Relaxed crystal structures

RbBa2(N3)5 (P2/c), relaxed in r2SCAN:
{"group": "P2/c", "cell": {"a": 8.701, "b": 5.642, "c": 14.609, "beta": 126.47}, "sites": [["Rb", "2e", 0, 0.0789, 0.25], ["Ba", "4g", 0.3128, 0.4976, 0.0504], ["N", "2a", 0, 0, 0], ["N", "2d", 0.5, 0, 0], ["N", "2f", 0.5, 0.0046, 0.25], ["N", "2f", 0.5, 0.2121, 0.25], ["N", "2f", 0.5, 0.7968, 0.25], ["N", "4g", 0.0886, 0.4943, 0.1363], ["N", "4g", 0.1338, 0.0033, 0.9986], ["N", "4g", 0.1624, 0.4394, 0.7304], ["N", "4g", 0.2351, 0.375, 0.8238], ["N", "4g", 0.4276, 0.1733, 0.4469]]}

BaTh2PN5 (I4/mcm), relaxed in r2SCAN:
{"group": "I4/mcm", "cell": {"a": 6.953, "c": 10.903}, "sites": [["Ba", "4a", 0, 0, 0.25], ["Th", "8h", 0.1896, 0.6896, 0], ["P", "4b", 0, 0.5, 0.25], ["N", "4c", 0, 0, 0], ["N", "16l", 0.3722, 0.8722, 0.1487]]}

SrTh2PN5 (I4/mcm), relaxed in r2SCAN:
{"group": "I4/mcm", "cell": {"a": 6.896, "c": 10.724}, "sites": [["Sr", "4a", 0, 0, 0.25], ["Th", "8h", 0.1882, 0.6882, 0], ["P", "4b", 0, 0.5, 0.25], ["N", "4c", 0, 0, 0], ["N", "16l", 0.37, 0.87, 0.15]]}

LaTh2SiN5 (I4/mcm), relaxed in r2SCAN:
{"group": "I4/mcm", "cell": {"a": 6.822, "c": 11.052}, "sites": [["La", "4a", 0, 0, 0.25], ["Th", "8h", 0.1817, 0.6817, 0], ["Si", "4b", 0, 0.5, 0.25], ["N", "4c", 0, 0, 0], ["N", "16l", 0.3614, 0.8614, 0.1473]]}

ZnGaP2N5 (Cc), relaxed in r2SCAN:
{"group": "Cc", "cell": {"a": 5.76, "b": 14.453, "c": 4.909, "beta": 90.09}, "sites": [["Ga", "4a", 0.34, 0.0664, 0.485], ["Zn", "4a", 0.6777, 0.0649, 0.9844], ["P", "4a", 0.1545, 0.1505, -0.0292], ["P", "4a", 0.8543, 0.1555, 0.4753], ["N", "4a", 0.0987, 0.1313, 0.2997], ["N", "4a", 0.9112, 0.1375, 0.7999], ["N", "4a", 0.3296, 0.0652, 0.8756], ["N", "4a", 0.6621, 0.0774, 0.3861], ["N", "4a", 0.2819, 0.243, 0.8991]]}

Zn2MoPN5 (Cc), relaxed in r2SCAN:
{"group": "Cc", "cell": {"a": 6.015, "b": 15.087, "c": 5.238, "beta": 89.8}, "sites": [["Zn", "4a", 0.34, 0.0674, 0.485], ["Zn", "4a", 0.664, 0.0598, 0.9892], ["Mo", "4a", 0.1379, 0.1498, 0.9787], ["P", "4a", 0.8355, 0.1417, 0.475], ["N", "4a", 0.0797, 0.1276, 0.3294], ["N", "4a", 0.8787, 0.13, 0.7829], ["N", "4a", 0.3405, 0.069, 0.8695], ["N", "4a", 0.6586, 0.0704, 0.3686], ["N", "4a", 0.2487, 0.2584, 0.9164]]}

YTh2SiN5 (P4/ncc), relaxed in r2SCAN:
{"group": "P4/ncc", "origin": 1, "cell": {"a": 6.946, "c": 10.663}, "sites": [["Y", "4c", 0, 0.5, 0.0162], ["Th", "8f", 0.1921, 0.1921, 0.25], ["Si", "4b", 0, 0, 0], ["N", "4c", 0, 0.5, 0.2997], ["N", "16g", 0.0843, 0.8207, 0.1017]]}

Zn2WPN5 (Cc), relaxed in r2SCAN:
{"group": "Cc", "cell": {"a": 6.021, "b": 15.157, "c": 5.234, "beta": 89.85}, "sites": [["Zn", "4a", 0.34, 0.0663, 0.485], ["Zn", "4a", 0.6633, 0.0594, 0.989], ["W", "4a", 0.1371, 0.1504, 0.9787], ["P", "4a", 0.8342, 0.1417, 0.4742], ["N", "4a", 0.0788, 0.1274, 0.3284], ["N", "4a", 0.8792, 0.1302, 0.7829], ["N", "4a", 0.3406, 0.0689, 0.8697], ["N", "4a", 0.659, 0.07, 0.369], ["N", "4a", 0.2483, 0.2593, 0.917]]}

Ca2WPN5 (P4/nmm), relaxed in r2SCAN:
{"group": "P4/nmm", "origin": 2, "cell": {"a": 6.625, "c": 5.174}, "sites": [["Ca", "4e", 0, 0, 0.5], ["W", "2c", 0.25, 0.25, 0.0548], ["P", "2a", 0.75, 0.25, 0], ["N", "8i", 0.25, 0.5441, 0.1801], ["N", "2c", 0.25, 0.25, 0.7135]]}

Ca2WPN5 (Cc), relaxed in r2SCAN:
{"group": "Cc", "cell": {"a": 6.621, "b": 15.878, "c": 5.542, "beta": 90.11}, "sites": [["Ca", "4a", 0.35, 0.0728, 0.46], ["Ca", "4a", 0.7358, 0.0731, 0.9646], ["W", "4a", 0.1851, 0.1556, 0.9498], ["P", "4a", 0.8751, 0.1421, 0.4486], ["N", "4a", 0.0421, 0.1293, 0.2302], ["N", "4a", 1.0094, 0.1308, 0.696], ["N", "4a", 0.3831, 0.0765, 0.926], ["N", "4a", 0.7025, 0.0736, 0.4264], ["N", "4a", 0.2887, 0.2617, 0.9399]]}

Ca2WPN5 (Ima2), relaxed in r2SCAN:
{"group": "Ima2", "cell": {"a": 13.646, "b": 5.779, "c": 5.445}, "sites": [["Ca", "8c", 0.1201, 0.0262, 0.495], ["W", "4a", 0, 0, 0.0124], ["P", "4b", 0.25, 0.9151, 0.9606], ["N", "8c", 0.986, 0.2487, 0.2218], ["N", "8c", 0.1503, 0.0652, -0.0248], ["N", "4b", 0.25, 0.7866, 0.6809]]}

Ca2WPN5 (Pmc21), relaxed in r2SCAN:
{"group": "Pmc2_1", "cell": {"a": 13.626, "b": 5.777, "c": 5.445}, "sites": [["Ca", "4c", 0.1302, 0.7762, 0.4914], ["Ca", "4c", 0.3716, 0.7257, 0.495], ["W", "4c", 0.2501, 0.7494, 0.0088], ["P", "2a", 0, 0.665, 0.9556], ["P", "2b", 0.5, 0.8337, 0.9864], ["N", "2a", 0, 0.5364, 0.6759], ["N", "2b", 0.5, 0.9576, 0.268], ["N", "4c", 0.0998, 0.8154, 0.9698], ["N", "4c", 0.4005, 0.6838, 0.9603], ["N", "4c", 0.2644, 0.9979, 0.2174], ["N", "4c", 0.236, 0.5028, 0.2205]]}

Ca2WPN5 (P2), relaxed in PBEsol:
{"group": "P2", "cell": {"a": 6.761, "b": 5.055, "c": 8.258, "beta": 109.59}, "sites": [["Ca", "2e", 0.105, 0, 0.8143], ["Ca", "2e", 0.2666, 0.4968, 0.5645], ["W", "2e", 0.426, 0.9484, 0.1975], ["P", "2e", 0.1258, 0.4877, 0.1798], ["N", "1a", 0, 0.6533, 0], ["N", "1c", 0.5, 0.8809, 0], ["N", "2e", 0.0175, 0.4673, 0.7019], ["N", "2e", 0.2029, 0.193, 0.134], ["N", "2e", 0.3332, 0.0425, 0.6454], ["N", "2e", 0.3507, 0.6381, 0.2902]]}

YTh2SiN5 (P-4c2), relaxed in r2SCAN:
{"group": "P-4c2", "cell": {"a": 6.659, "c": 10.996}, "sites": [["Th", "4i", 0, 0.5, 0.0017], ["Y", "4e", 0.1792, 0.1792, 0.25], ["Th", "4f", 0.3184, 0.3184, 0.75], ["Si", "2c", 0, 0, 0], ["Si", "2d", 0.5, 0.5, 0], ["N", "4i", 0, 0.5, 0.2863], ["N", "8j", 0.1104, 0.8315, 0.1012], ["N", "8j", 0.3829, 0.6669, 0.8998]]}

YTh2SiN5 (Ccce), relaxed in r2SCAN:
{"group": "Ccce", "origin": 1, "cell": {"a": 9.424, "b": 9.41, "c": 11}, "sites": [["Y", "8e", 0.1795, 0, 0], ["Th", "8f", 0, 0.3188, 0], ["Th", "8h", 0.25, 0.25, 0.7516], ["Si", "8g", 0, 0, 0.7504], ["N", "8h", 0.25, 0.25, 0.0364], ["N", "16i", 0.9724, 0.8599, 0.8511], ["N", "16i", 0.8586, 0.0261, 0.6497]]}

YTh2SiN5 (Pna21), relaxed in r2SCAN:
{"group": "Pna2_1", "cell": {"a": 10.956, "b": 6.679, "c": 6.702}, "sites": [["Y", "4a", -0.0008, 0.9361, 0.18], ["Th", "4a", -0.0002, 0.5758, 0.8129], ["Th", "4a", 0.754, 0.241, -0.0134], ["Si", "4a", 0.75, 0.745, -0.009], ["N", "4a", 0.0368, 0.2532, -0.0068], ["N", "4a", 0.8453, 0.5724, 0.1093], ["N", "4a", 0.8565, 0.9115, 0.8895], ["N", "4a", 0.6538, 0.6369, 0.8146], ["N", "4a", 0.6452, 0.8562, 0.1543]]}
